Relaxed structures: GaP/GaAs on AlP(001)

Each layer is strained to the substrate's lattice, and an alloy is one quasirandom cell.

A superlattice of the two layers (As6Ga12P6), relaxed in r2SCAN:
24
Lattice="3.8629 0 0 0 3.8629 0 0 0 33.6688" pbc="T T T"
Ga 0 0 0.701
P 1.931 0 2.053
Ga 1.931 1.931 3.407
P 0 1.931 4.76
Ga 0 0 6.113
P 1.931 0 7.466
Ga 1.931 1.931 8.819
P 0 1.931 10.172
Ga 0 0 11.525
P 1.931 0 12.878
Ga 1.931 1.931 14.231
P 0 1.931 15.586
Ga 0 0 16.938
As 1.931 0 18.392
Ga 1.931 1.931 19.843
As 0 1.931 21.296
Ga 0 0 22.75
As 1.931 0 24.203
Ga 1.931 1.931 25.656
As 0 1.931 27.109
Ga 0 0 28.561
As 1.931 0 30.014
Ga 1.931 1.931 31.466
As 0 1.931 32.916
